Relaxed surfaces of In4Te3 (Pnnm)

Miller indices refer to the conventional cell with roughly a = 15.6 Å, b = 12.8 Å, c = 4.4 Å. A slab's termination, or an adsorbate's site, needn't be the most stable one. Unless it was free, the lattice is the bulk crystal's, which may come from another functional.

A (211) slab (48 In and 36 Te atoms), relaxed in r2SCAN+rVV10 with the first 34 atoms held:
84
Lattice="13.5888 0 0 2.9206 17.8251 0 0 0 26.7132" pbc="T T F"
In 7.22 3.79 11.24
Te 8.05 8.068 11.185
In 3.48 1.79 11.371
In 0.901 4.172 11.632
In 10.75 2.172 11.763
Te 12.84 15.719 11.819
Te 13.348 0.935 12.124
Te 6.466 1.228 12.246
Te 6.045 16.435 12.203
In 5.416 12.124 12.32
In 11.735 12.662 12.421
In 8.56 15.173 12.517
In 8.673 5.597 12.781
In 3.962 14.408 12.971
In 15.355 16.157 13.044
Te 11.416 9.291 13.164
Te 4.709 9.555 13.34
Te 14.72 12.245 13.373
Te 8.014 12.509 13.549
In 4.075 5.643 13.67
In 1.879 7.392 13.742
In 10.757 16.202 13.932
In 10.87 6.626 14.197
In 7.695 9.138 14.292
In 14.014 9.675 14.393
Te 10.044 2.746 14.467
Te 13.385 5.364 14.51
Te 3.161 3.039 14.589
Te 6.59 6.081 14.894
In 5.759 1.803 14.95
In 4.94 17.627 15.081
In 13.029 2.185 15.342
In 9.29 0.184 15.473
Te 11.38 13.731 15.529
Te 6.152 7.236 7.096
In 4.937 4.231 7.647
Te 14.265 17.815 7.95
In 8.432 6.045 8.132
Te 4.591 0.859 8.39
Te 7.867 3.309 8.503
In 13.509 14.737 8.698
In 5.545 16.859 9.219
In 6.607 14.3 9.254
Te 12.893 11.437 9.468
In 9.753 17.489 9.525
In 10.498 7.134 9.61
Te 6.253 11.573 9.637
Te 2.848 14.256 9.644
In 16.399 17.284 9.587
In 5.524 7.676 9.807
Te 9.452 14.633 9.813
In 9.495 0.351 10.067
In 12.531 8.859 10.484
In 3.429 9.382 10.606
In 15.475 11.751 10.572
Te 11.607 4.684 10.739
In 9.209 11.164 10.735
Te 1.321 7.364 10.79
Te 4.648 5.053 10.856
Te 4.52 14.435 15.923
Te 14.782 16.746 15.857
In 10.221 10.635 15.978
Te 7.823 17.116 15.975
In 3.955 10.048 16.142
In 2.412 12.418 16.107
In 6.899 12.94 16.23
In 7.014 3.623 16.647
Te 9.978 7.167 16.901
In 13.906 14.123 16.906
In 3.031 4.516 17.126
Te 2.993 7.543 17.07
Te 13.177 10.227 17.076
In 8.932 14.665 17.103
In 9.677 4.311 17.188
Te 6.537 10.363 17.245
In 13.884 4.94 17.494
In 12.823 7.5 17.459
In 5.921 7.063 18.015
Te 8.643 0.665 18.21
Te 11.918 3.115 18.323
In 10.998 15.754 18.581
Te 5.165 3.985 18.763
In 14.493 17.569 19.066
Te 13.278 14.564 19.617

A (100) slab (16 In and 12 Te atoms), relaxed in r2SCAN+rVV10:
28
Lattice="4.4546 0 0 0 12.8379 0 0 0 32.4393" pbc="T T F"
Te 2.227 4.636 7.236
In 2.227 1.574 7.491
In 0 4.592 8.991
Te 0 1.79 9.881
In 0 5.963 11.41
Te 0 10.906 11.667
In 2.227 1.84 11.822
Te 2.227 4.54 12.735
In 0 8.37 12.883
In 2.227 12.164 13.082
Te 2.227 8.178 14.742
Te 0 1.851 15.058
In 0 4.999 15.178
In 2.227 10.987 15.605
In 2.227 1.851 16.835
In 0 7.839 17.262
Te 0 10.987 17.381
Te 2.227 4.66 17.698
In 2.227 0.674 19.358
In 0 4.468 19.556
Te 2.227 8.298 19.705
In 2.227 10.998 20.618
Te 0 1.932 20.772
In 0 6.875 21.029
Te 0 11.048 22.559
In 0 8.246 23.448
In 2.227 11.264 24.949
Te 2.227 8.202 25.203

A (011) slab (48 In and 36 Te atoms), relaxed in r2SCAN+rVV10:
84
Lattice="13.5888 0 0 0 15.7128 0 0 0 25.8102" pbc="T T F"
Te 3.324 1.441 7.02
Te 10.119 6.416 7.02
Te 9.933 11.204 7.021
Te 3.138 12.365 7.021
Te 10.251 0.837 7.123
Te 3.456 7.02 7.123
In 8.213 2.319 8.413
In 1.418 5.538 8.413
In 12.94 1.29 8.547
In 6.145 6.566 8.547
In 12.194 11.626 8.54
In 5.399 11.943 8.54
In 5.615 1.346 8.603
In 12.409 6.51 8.603
In 1.333 11.003 8.748
In 8.128 12.567 8.748
In 8.946 8.743 8.797
In 2.151 14.826 8.797
In 2.492 3.081 9.174
In 9.287 4.776 9.174
In 2.66 8.646 9.3
In 9.454 14.923 9.3
Te 5.083 3.928 10.171
Te 11.877 3.928 10.171
Te 11.853 8.88 10.21
Te 5.059 14.689 10.21
Te 5.201 9.581 10.258
Te 11.995 13.988 10.258
Te 8.732 1.202 11.27
Te 1.938 6.655 11.27
Te 1.647 1.4 11.394
Te 8.441 6.456 11.394
Te 8.509 11.281 11.394
Te 1.715 12.289 11.394
In 4.244 0.555 12.443
In 11.642 1.194 12.411
In 4.848 6.663 12.411
In 11.038 7.301 12.443
In 4.164 11.272 12.4
In 10.958 12.297 12.4
In 5.669 2.903 12.892
In 12.464 4.954 12.892
In 13.254 10.759 12.918
In 6.459 12.81 12.918
In 1.17 3.416 13.41
In 7.965 4.441 13.41
In 1.09 8.411 13.367
In 7.28 9.05 13.399
In 0.486 14.519 13.399
In 7.885 15.158 13.367
Te 10.414 3.424 14.416
Te 3.62 4.432 14.416
Te 3.687 9.256 14.416
Te 10.482 14.313 14.416
Te 10.191 9.058 14.541
Te 3.396 14.511 14.541
Te 7.07 1.023 15.6
Te 0.133 1.724 15.552
Te 6.928 6.132 15.552
Te 0.275 6.833 15.6
Te 0.251 11.785 15.639
Te 7.046 11.784 15.639
In 2.674 0.79 16.51
In 9.469 7.067 16.51
In 2.842 10.937 16.636
In 9.636 12.632 16.636
In 9.977 0.886 17.013
In 3.183 6.97 17.013
In 4.001 3.146 17.062
In 10.795 4.71 17.062
In 13.308 9.202 17.207
In 6.514 14.367 17.207
In 6.729 3.769 17.27
In 13.524 4.087 17.27
In 5.983 9.147 17.263
In 12.778 14.423 17.263
In 10.71 10.175 17.397
In 3.916 13.394 17.397
Te 8.672 8.693 18.687
Te 1.878 14.876 18.687
Te 8.99 3.347 18.789
Te 2.196 4.509 18.789
Te 2.01 9.297 18.791
Te 8.804 14.272 18.791

A (210) slab (32 In and 24 Te atoms), relaxed in r2SCAN+rVV10 with the first 20 atoms held:
56
Lattice="4.4546 0 0 0 30.1022 0 0 0 27.8011" pbc="T T F"
Te 0 18.404 11.674
Te 0 22.493 11.816
In 0 29.312 12.211
In 2.227 2.815 12.422
In 0 25.267 12.383
Te 2.227 14.669 12.556
In 0 11.877 12.86
Te 2.227 9.911 13.328
In 2.227 20.897 13.665
Te 0 1.863 13.93
Te 0 6.339 13.871
In 2.227 17.407 14.136
Te 2.227 28.393 14.474
In 0 26.427 14.941
Te 2.227 23.635 15.245
In 2.227 5.387 15.379
In 0 13.037 15.418
In 0 8.992 15.59
Te 0 15.811 15.985
Te 0 19.9 16.128
Te 0 25.503 7.176
Te 2.227 17.297 7.624
In 2.227 6.526 7.863
In 0 1.674 8.388
Te 2.227 12.925 8.398
In 0 15.543 8.464
In 2.227 24.488 8.563
In 0 28.151 9.124
Te 0 4.709 9.295
Te 0 9.091 9.398
In 2.227 19.105 9.865
In 2.227 21.996 9.873
In 0 11.958 9.991
Te 2.227 0.805 10.359
Te 2.227 26.315 10.849
In 2.227 8.208 11.053
In 0 15.609 11.18
In 2.227 5.366 11.252
In 2.227 2.836 16.549
In 0 22.695 16.621
In 2.227 30.096 16.748
Te 2.227 11.989 16.952
Te 2.227 7.397 17.442
In 0 26.346 17.81
In 2.227 16.308 17.928
In 2.227 19.199 17.936
Te 0 29.213 18.403
Te 0 3.493 18.506
In 0 10.153 18.677
In 2.227 13.816 19.238
In 0 22.761 19.338
In 0 6.528 19.414
Te 2.227 25.379 19.403
In 2.227 1.675 19.938
Te 2.227 21.007 20.178
Te 0 12.801 20.626

A (140) slab (64 In and 48 Te atoms), relaxed in r2SCAN+rVV10 with the first 40 atoms held:
112
Lattice="4.4546 0 0 0 64.1488 0 0 0 27.1393" pbc="T T F"
Te 2.227 52.069 11.284
Te 0 19.198 11.447
Te 0 1.118 11.504
In 2.227 16.757 11.54
Te 2.227 32.865 11.476
In 0 31.122 11.857
In 0 48.421 12.138
Te 0 14.276 12.491
Te 2.227 46.679 12.519
Te 0 60.346 12.548
In 2.227 62.786 12.455
Te 2.227 27.475 12.711
In 2.227 4.912 12.903
In 2.227 12.492 13.054
In 2.227 56.655 13.193
In 0 34.992 13.31
In 0 43.473 13.277
Te 2.227 41.611 13.459
Te 0 54.903 13.525
Te 0 9.246 13.614
In 0 25.193 13.582
In 0 38.956 13.557
Te 2.227 22.538 13.68
In 0 29.157 13.829
In 2.227 7.493 13.946
In 0 20.676 13.862
In 2.227 51.657 14.085
In 2.227 59.237 14.236
Te 2.227 36.674 14.428
Te 0 3.803 14.591
Te 2.227 17.47 14.62
Te 0 49.872 14.648
In 2.227 1.362 14.685
In 0 15.728 15.002
In 0 33.026 15.282
In 2.227 47.392 15.599
Te 0 63.03 15.635
Te 2.227 31.284 15.664
Te 0 44.951 15.693
Te 2.227 12.08 15.855
In 0 49.953 6.884
Te 0 39.158 7.032
Te 2.227 7.278 7.221
Te 0 16.179 7.696
In 2.227 37.542 7.894
Te 2.227 47.898 7.895
Te 0 35.211 8.032
In 0 5.527 8.097
In 2.227 25.375 8.106
Te 2.227 3.322 8.169
In 0 0.998 8.343
In 2.227 32.682 8.381
In 2.227 17.678 8.516
Te 2.227 62.73 8.938
Te 0 11.597 9.103
In 0 61.018 9.065
Te 2.227 42.898 9.186
Te 0 29.798 9.299
In 0 46.787 9.418
In 2.227 13.999 9.466
In 2.227 20.215 9.769
In 2.227 27.907 9.777
In 0 40.433 9.914
In 0 50.374 9.896
In 2.227 8.094 9.98
Te 2.227 56.813 10.21
In 0 58.551 10.295
Te 0 24.62 10.4
In 0 44.111 10.52
In 0 54.164 10.533
In 0 36.017 10.727
Te 2.227 37.939 10.729
Te 0 6.356 10.831
In 2.227 10.773 10.796
In 2.227 22.825 10.814
In 2.227 2.889 10.986
In 2.227 61.26 16.153
In 2.227 41.323 16.326
In 2.227 53.375 16.343
Te 0 57.793 16.308
Te 2.227 26.21 16.41
In 0 28.132 16.412
In 0 9.985 16.606
In 0 20.038 16.619
Te 0 39.529 16.739
In 0 5.598 16.844
Te 2.227 7.336 16.929
In 0 13.775 17.243
In 0 23.716 17.225
In 2.227 56.055 17.159
In 2.227 36.242 17.362
In 2.227 43.934 17.37
In 0 17.362 17.722
In 2.227 50.15 17.673
Te 0 34.351 17.84
Te 2.227 21.251 17.953
Te 0 52.552 18.036
In 0 3.131 18.074
Te 2.227 1.418 18.201
In 2.227 46.471 18.623
In 2.227 31.467 18.758
In 0 63.151 18.796
In 2.227 38.773 19.033
In 0 58.622 19.043
Te 2.227 60.827 18.971
Te 0 28.938 19.108
Te 2.227 16.251 19.245
In 2.227 26.607 19.245
Te 0 47.97 19.443
Te 2.227 56.871 19.918
Te 0 24.991 20.108
In 0 14.195 20.256

A (110) slab (32 In and 24 Te atoms), relaxed in r2SCAN+rVV10 with the first 34 atoms held:
56
Lattice="4.4546 0 0 0 20.2905 0 0 0 35.3983" pbc="T T F"
In 2.227 10.82 11.435
In 0 14.59 11.655
Te 0 3.962 12.017
Te 0 8.206 13.44
In 0 17.868 13.802
In 2.227 1.348 14.022
Te 2.227 11.758 14.107
In 0 13.767 14.315
In 2.227 6.809 14.549
In 2.227 4.039 14.825
Te 2.227 16.503 14.95
Te 0 0.03 15.35
In 0 10.142 15.939
Te 0 3.842 16.835
In 0 14.017 17.112
Te 2.227 7.837 17.26
In 2.227 18.566 17.345
In 2.227 1.725 18.053
Te 2.227 12.453 18.138
In 0 6.273 18.287
Te 0 16.449 18.563
In 0 10.148 19.46
Te 0 20.261 20.048
Te 2.227 3.787 20.449
In 2.227 16.252 20.573
In 2.227 13.481 20.85
In 0 6.524 21.084
Te 2.227 8.533 21.292
In 2.227 18.943 21.376
In 0 2.422 21.596
Te 0 12.084 21.959
Te 0 16.329 23.381
In 0 5.7 23.744
In 2.227 9.47 23.963
In 0 5.577 6.818
In 2.227 10.321 7.833
Te 2.227 3.965 8.241
Te 0 8.159 8.616
In 0 2.058 9.649
Te 0 12.146 10.106
Te 2.227 16.07 10.395
In 2.227 8.09 10.668
In 2.227 5.289 10.775
In 0 18.348 11.109
Te 2.227 0.177 11.241
Te 2.227 20.113 24.157
In 0 1.943 24.289
In 2.227 15.001 24.624
In 2.227 12.2 24.731
Te 2.227 4.22 25.004
Te 0 8.145 25.293
In 0 18.232 25.749
Te 0 12.132 26.783
Te 2.227 16.325 27.157
In 2.227 9.969 27.566
In 0 14.713 28.581

A (110) slab (32 In and 24 Te atoms), relaxed in r2SCAN+rVV10 with the first 34 atoms held:
56
Lattice="4.4546 0 0 0 20.2905 0 0 0 35.3983" pbc="T T F"
In 2.227 10.82 11.435
In 0 14.59 11.655
Te 0 3.962 12.017
Te 0 8.206 13.44
In 0 17.868 13.802
In 2.227 1.348 14.022
Te 2.227 11.758 14.107
In 0 13.767 14.315
In 2.227 6.809 14.549
In 2.227 4.039 14.825
Te 2.227 16.503 14.95
Te 0 0.03 15.35
In 0 10.142 15.939
Te 0 3.842 16.835
In 0 14.017 17.112
Te 2.227 7.837 17.26
In 2.227 18.566 17.345
In 2.227 1.725 18.053
Te 2.227 12.453 18.138
In 0 6.273 18.287
Te 0 16.449 18.563
In 0 10.148 19.46
Te 0 20.261 20.048
Te 2.227 3.787 20.449
In 2.227 16.252 20.573
In 2.227 13.481 20.85
In 0 6.524 21.084
Te 2.227 8.533 21.292
In 2.227 18.943 21.376
In 0 2.422 21.596
Te 0 12.084 21.959
Te 0 16.329 23.381
In 0 5.7 23.744
In 2.227 9.47 23.963
In 0 5.5 6.81
In 2.227 10.305 7.82
Te 2.227 3.86 8.284
Te 0 8.118 8.586
In 0 2.019 9.771
Te 0 12.136 10.102
Te 2.227 16.04 10.366
In 2.227 8.092 10.642
In 2.227 5.294 10.765
In 0 18.276 11.071
Te 2.227 0.202 11.243
Te 2.227 20.089 24.155
In 0 2.015 24.328
In 2.227 14.997 24.634
In 2.227 12.198 24.756
Te 2.227 4.251 25.033
Te 0 8.155 25.296
In 0 18.272 25.627
Te 0 12.173 26.812
Te 2.227 16.431 27.114
In 2.227 9.985 27.578
In 0 14.79 28.589

A (321) slab (64 In and 48 Te atoms), relaxed in r2SCAN+rVV10 with the first 40 atoms held:
112
Lattice="15.6265 0 0 7.6192 19.1685 0 0 0 26.3372" pbc="T T F"
In 11.358 5.286 11.133
In 16.333 18.239 11.167
In 19.094 15.29 11.443
Te 20.69 18.184 11.509
Te 10.067 2.784 11.6
Te 18.181 11.952 11.646
Te 15.718 5.6 11.737
Te 15.223 15.602 11.692
Te 12.715 9.369 11.828
In 14.311 12.263 11.894
In 14.428 3.099 12.204
In 17.071 9.314 12.171
In 6.078 9.402 12.847
Te 3.632 7.654 12.862
In 10.424 13.65 12.88
Te 1.061 1.447 12.963
In 7.988 7.352 13.031
Te 6.064 14.325 12.967
In 4.931 1.787 13.17
In 2.688 4.501 13.167
In 12.622 6.686 13.182
In 18.243 18.771 13.156
In 7.25 18.105 13.306
Te 6.558 4.842 13.374
Te 9.175 11.132 13.37
In 4.814 11.807 13.457
In 9.16 16.055 13.49
Te 11.606 17.802 13.475
In 8.818 3.19 14.133
In 13.793 16.143 14.167
In 16.554 13.194 14.443
Te 18.15 16.088 14.509
Te 7.527 0.688 14.6
Te 15.642 9.855 14.645
Te 13.178 3.504 14.737
Te 12.684 13.505 14.692
Te 10.175 7.273 14.828
In 11.771 10.167 14.894
In 11.888 1.002 15.204
In 14.532 7.218 15.17
In 10.068 6.15 7.23
Te 11.854 8.918 7.247
In 6.176 1.645 7.266
Te 9.054 2.8 7.39
Te 16.678 6.943 7.353
Te 14.215 15.341 7.412
In 15.105 18.131 7.447
In 9.673 13.776 8.146
In 17.485 9.728 8.345
Te 15.849 2.049 8.446
In 13.91 7.328 8.358
Te 12.638 4.821 8.613
Te 15.15 11.288 8.622
Te 20.668 13.889 8.642
In 21.614 17.102 8.614
Te 17.791 17.701 8.735
In 10.894 1.274 8.77
In 16.653 14.129 8.942
In 16.738 4.736 9.243
In 19.765 11.276 9.334
In 10.707 9.405 9.761
In 7.647 3.565 9.931
Te 3.63 3.671 9.928
Te 6.296 9.579 9.869
In 12.972 15.771 9.86
Te 8.68 16.199 9.862
In 13.374 1.812 9.971
Te 6.497 0.627 10.332
In 2.257 1.161 10.279
In 15.038 8.815 10.339
In 8.61 11.254 10.303
In 5.696 5.937 10.386
Te 9.151 6.943 10.366
Te 11.767 13.232 10.395
In 7.271 13.783 10.409
In 11.566 18.062 10.564
In 3.673 7.395 15.774
In 7.968 11.674 15.928
Te 19.098 12.224 15.942
In 1.923 0.352 15.951
Te 16.749 5.661 16.005
In 6.629 14.203 16.035
In 15.827 16.642 15.998
Te 21.714 18.514 15.971
In 5.362 5.127 16.058
Te 3.989 2.617 16.409
In 15.598 2.723 16.406
In 9.872 4.477 16.366
Te 6.559 9.258 16.475
In 17.893 9.686 16.477
Te 8.942 15.878 16.468
In 20.158 16.052 16.576
In 11.099 14.181 17.003
In 6.507 1.553 17.094
In 14.212 11.328 17.396
In 12.352 5.015 17.567
Te 13.073 7.756 17.603
Te 10.608 1.467 17.724
In 9.25 8.355 17.724
Te 10.197 11.568 17.695
Te 15.714 14.169 17.715
Te 7.396 4.239 17.891
In 13.38 15.729 17.992
In 16.955 18.129 17.979
In 5.566 11.681 18.191
Te 14.192 3.488 18.947
In 15.76 7.326 18.89
Te 16.65 10.116 18.925
Te 14.187 18.513 18.984
In 13.177 0.139 19.107
In 17.07 4.644 19.071
Te 19.01 16.539 19.09

A (120) slab (32 In and 24 Te atoms), relaxed in r2SCAN+rVV10 with the first 24 atoms held:
56
Lattice="4.4546 0 0 0 33.9467 0 0 0 27.6922" pbc="T T F"
In 0 9.299 11.67
In 2.227 30.637 11.718
In 2.227 21.658 11.893
In 0 5.358 12.162
In 0 13.371 12.382
In 2.227 24.388 12.44
Te 0 19.998 12.544
Te 2.227 2.767 12.75
Te 2.227 11.73 13.079
Te 0 28.375 13.112
In 0 0.971 13.274
In 2.227 16.911 13.696
In 2.227 26.726 13.996
In 0 8.72 14.418
Te 0 15.262 14.58
Te 2.227 31.908 14.613
Te 2.227 6.923 14.942
Te 0 23.639 15.148
In 2.227 19.249 15.252
In 0 30.266 15.311
In 0 4.333 15.53
In 2.227 21.979 15.799
In 0 0.391 16.022
In 2.227 13 15.974
Te 0 8.559 7.293
In 0 23.136 8.083
In 2.227 7.056 8.413
Te 2.227 12.534 8.558
Te 0 4.668 8.932
Te 2.227 21.237 9.04
In 2.227 33.795 9.121
In 0 10.802 9.25
In 2.227 2.828 9.704
In 0 18.911 9.655
In 0 14.643 9.927
In 2.227 27.426 10.358
Te 0 25.108 10.561
Te 2.227 16.593 10.748
Te 0 33.024 11.097
Te 2.227 7.433 11.186
Te 2.227 2.258 16.507
Te 0 10.613 16.595
Te 2.227 27.044 16.944
Te 0 18.529 17.131
In 2.227 16.212 17.334
In 0 28.994 17.765
In 2.227 6.863 17.988
In 0 24.726 18.037
In 0 32.835 18.442
In 2.227 9.842 18.571
Te 2.227 22.401 18.652
Te 0 5.023 18.761
Te 2.227 31.104 19.134
In 2.227 2.634 19.279
In 0 20.502 19.609
Te 0 1.132 20.399

A (120) slab (32 In and 24 Te atoms), relaxed in r2SCAN+rVV10 with the first 24 atoms held:
56
Lattice="4.4546 0 0 0 33.9467 0 0 0 27.6922" pbc="T T F"
In 0 9.299 11.67
In 2.227 30.637 11.718
In 2.227 21.658 11.893
In 0 5.358 12.162
In 0 13.371 12.382
In 2.227 24.388 12.44
Te 0 19.998 12.544
Te 2.227 2.767 12.75
Te 2.227 11.73 13.079
Te 0 28.375 13.112
In 0 0.971 13.274
In 2.227 16.911 13.696
In 2.227 26.726 13.996
In 0 8.72 14.418
Te 0 15.262 14.58
Te 2.227 31.908 14.613
Te 2.227 6.923 14.942
Te 0 23.639 15.148
In 2.227 19.249 15.252
In 0 30.266 15.311
In 0 4.333 15.53
In 2.227 21.979 15.799
In 0 0.391 16.022
In 2.227 13 15.974
Te 0 8.576 7.28
In 0 23.077 8.09
In 2.227 7.069 8.393
Te 2.227 12.537 8.534
Te 0 4.673 8.918
Te 2.227 21.136 9.052
In 2.227 33.842 9.152
In 0 10.799 9.253
In 2.227 2.865 9.71
In 0 18.854 9.751
In 0 14.591 9.887
In 2.227 27.418 10.371
Te 0 25.083 10.55
Te 2.227 16.615 10.747
Te 0 33.024 11.098
Te 2.227 7.431 11.169
Te 2.227 2.26 16.524
Te 0 10.613 16.594
Te 2.227 27.022 16.945
Te 0 18.554 17.142
In 2.227 16.219 17.321
In 0 29.046 17.806
In 0 24.784 17.941
In 2.227 6.826 17.982
In 0 32.838 18.44
In 2.227 9.795 18.54
Te 2.227 22.501 18.641
Te 0 5.018 18.774
Te 2.227 31.1 19.158
In 2.227 2.622 19.3
In 0 20.561 19.602
Te 0 1.115 20.412

A (130) slab (48 In and 36 Te atoms), relaxed in r2SCAN+rVV10 with the first 30 atoms held:
84
Lattice="4.4546 0 0 0 48.8552 0 0 0 26.5886" pbc="T T F"
Te 0 31.304 11.161
Te 0 44.499 11.299
In 0 6.607 11.685
In 0 10.579 11.677
Te 2.227 18.119 11.791
Te 2.227 3.964 11.954
In 2.227 42.754 11.976
In 0 2.117 12.255
In 2.227 28.89 12.269
In 2.227 35.18 12.313
Te 0 26.46 12.52
Te 0 39.55 12.743
In 0 14.534 12.878
In 2.227 37.823 13.188
Te 2.227 47.822 13.218
Te 2.227 12.82 13.37
In 2.227 22.819 13.401
In 0 46.108 13.711
Te 0 21.092 13.845
Te 0 34.182 14.069
In 0 9.67 14.333
In 2.227 25.462 14.276
In 2.227 31.753 14.319
Te 2.227 7.823 14.635
In 2.227 17.888 14.613
Te 2.227 42.523 14.798
In 0 1.208 14.912
In 0 5.18 14.904
Te 0 16.144 15.29
Te 0 29.338 15.428
Te 0 10.293 7.187
Te 2.227 19.137 7.258
In 0 26.678 7.355
Te 2.227 32.208 7.623
In 2.227 1.503 7.807
In 2.227 8.656 8.161
Te 0 41.486 8.232
Te 0 6.297 8.38
In 0 21.57 8.424
In 0 30.429 8.501
In 2.227 43.848 8.461
In 0 18.053 8.603
In 2.227 4.327 8.933
Te 2.227 14.038 8.881
Te 2.227 28.314 8.953
In 0 12.233 9.399
Te 0 36.188 9.445
Te 0 0.649 9.813
In 2.227 37.881 9.772
In 0 25.016 9.942
In 2.227 40.717 9.979
In 2.227 47.185 10.156
In 0 15.901 10.437
In 2.227 33.081 10.378
Te 2.227 22.989 10.535
Te 2.227 8.792 10.95
In 0 20.046 11.111
In 0 40.597 15.478
Te 2.227 2.995 15.639
Te 2.227 37.653 16.054
In 2.227 27.562 16.211
In 0 44.741 16.151
In 2.227 13.457 16.433
In 2.227 19.925 16.61
In 0 35.627 16.647
Te 0 11.138 16.776
In 2.227 22.762 16.817
Te 0 24.454 17.144
In 0 48.409 17.19
Te 2.227 32.328 17.635
In 2.227 7.46 17.656
Te 2.227 46.605 17.708
In 0 42.589 17.985
In 2.227 16.794 18.127
In 0 30.213 18.087
Te 0 5.49 18.208
In 0 39.072 18.164
In 2.227 3.131 18.427
Te 0 19.156 18.356
In 2.227 10.284 18.781
Te 2.227 28.434 18.966
In 0 33.964 19.233
Te 2.227 41.505 19.331
Te 0 1.494 19.401

A (130) slab (80 In and 60 Te atoms), relaxed in r2SCAN+rVV10 with the first 30 atoms held:
140
Lattice="4.4546 0 0 0 48.8552 0 0 0 34.8465" pbc="T T F"
Te 0 16.144 15.29
Te 0 29.338 15.428
In 0 40.302 15.814
In 0 44.274 15.805
Te 2.227 2.959 15.92
In 2.227 27.594 16.105
Te 2.227 37.659 16.083
In 2.227 13.729 16.398
In 2.227 20.019 16.442
In 0 35.812 16.384
Te 0 11.3 16.649
Te 0 24.39 16.872
In 0 48.229 17.007
In 2.227 22.663 17.317
Te 2.227 32.662 17.347
In 2.227 7.658 17.53
Te 2.227 46.515 17.499
In 0 30.948 17.84
Te 0 5.931 17.974
Te 0 19.021 18.198
In 2.227 10.302 18.405
In 2.227 16.592 18.448
In 0 43.364 18.462
In 2.227 2.728 18.742
Te 2.227 41.517 18.764
Te 2.227 27.363 18.927
In 0 34.903 19.041
In 0 38.874 19.033
Te 0 0.983 19.419
Te 0 14.177 19.557
Te 0 10.276 7.224
Te 2.227 18.982 7.211
In 0 26.729 7.306
In 2.227 1.439 7.801
Te 2.227 32.145 7.81
In 2.227 8.677 8.25
Te 0 41.45 8.21
Te 0 6.311 8.39
In 0 21.417 8.388
In 0 17.944 8.584
In 2.227 43.872 8.564
In 2.227 4.304 8.849
Te 2.227 13.999 8.834
In 0 30.388 8.757
Te 2.227 28.258 9.024
In 0 12.216 9.404
Te 0 36.073 9.512
Te 0 0.65 9.823
In 0 25.005 9.838
In 2.227 37.79 9.816
In 2.227 40.618 9.886
In 2.227 47.146 10.167
Te 2.227 22.963 10.348
In 0 15.781 10.406
In 2.227 33.001 10.524
Te 2.227 8.84 11.032
In 0 19.831 11.107
Te 0 44.414 11.299
Te 0 31.302 11.457
In 0 6.539 11.61
In 0 10.701 11.763
Te 2.227 17.889 11.823
Te 2.227 4.045 11.878
In 2.227 42.567 11.958
In 0 2.195 12.212
In 2.227 28.784 12.189
In 2.227 35.213 12.254
Te 0 26.432 12.433
Te 0 39.561 12.761
In 0 14.536 12.904
In 2.227 22.894 13.203
In 2.227 37.854 13.223
Te 2.227 47.806 13.193
Te 2.227 12.818 13.381
Te 0 21.125 13.732
In 0 46.072 13.669
Te 0 34.226 14.041
In 2.227 25.504 14.214
In 2.227 31.732 14.338
In 0 9.653 14.361
In 2.227 17.893 14.63
Te 2.227 7.818 14.667
Te 2.227 42.511 14.799
In 0 1.208 14.877
In 0 5.155 14.869
In 0 25.167 19.977
In 0 29.113 19.97
Te 2.227 36.666 20.047
In 2.227 12.428 20.216
Te 2.227 22.503 20.179
In 0 20.668 20.485
In 2.227 47.444 20.508
In 2.227 4.817 20.633
Te 0 44.95 20.806
Te 0 9.196 21.115
In 0 33.104 21.178
Te 2.227 17.503 21.466
In 2.227 7.428 21.643
In 2.227 41.323 21.624
Te 2.227 31.371 21.653
In 0 15.785 21.942
Te 0 39.615 22.085
Te 0 3.89 22.413
In 0 28.126 22.634
In 2.227 43.964 22.592
In 2.227 1.537 22.657
In 2.227 36.61 22.889
Te 2.227 12.432 23.023
Te 2.227 26.276 22.969
In 0 19.62 23.083
In 0 23.782 23.237
Te 0 47.874 23.389
Te 0 34.762 23.547
In 0 10.49 23.74
Te 2.227 21.481 23.815
In 2.227 46.176 24.323
In 0 14.54 24.441
Te 2.227 7.358 24.499
In 2.227 32.031 24.68
In 0 5.316 25.008
Te 0 29.671 25.024
In 2.227 38.558 24.961
In 2.227 41.387 25.031
Te 0 43.103 25.335
In 0 18.105 25.442
Te 2.227 2.063 25.823
Te 2.227 16.322 26.012
In 2.227 26.017 25.998
In 0 48.789 26.09
In 0 12.377 26.262
In 2.227 35.305 26.282
In 0 8.904 26.459
Te 0 24.01 26.457
In 2.227 21.644 26.597
Te 0 37.726 26.636
In 2.227 28.882 27.046
Te 2.227 47.031 27.036
In 0 3.592 27.54
Te 2.227 11.339 27.635
Te 0 20.046 27.623
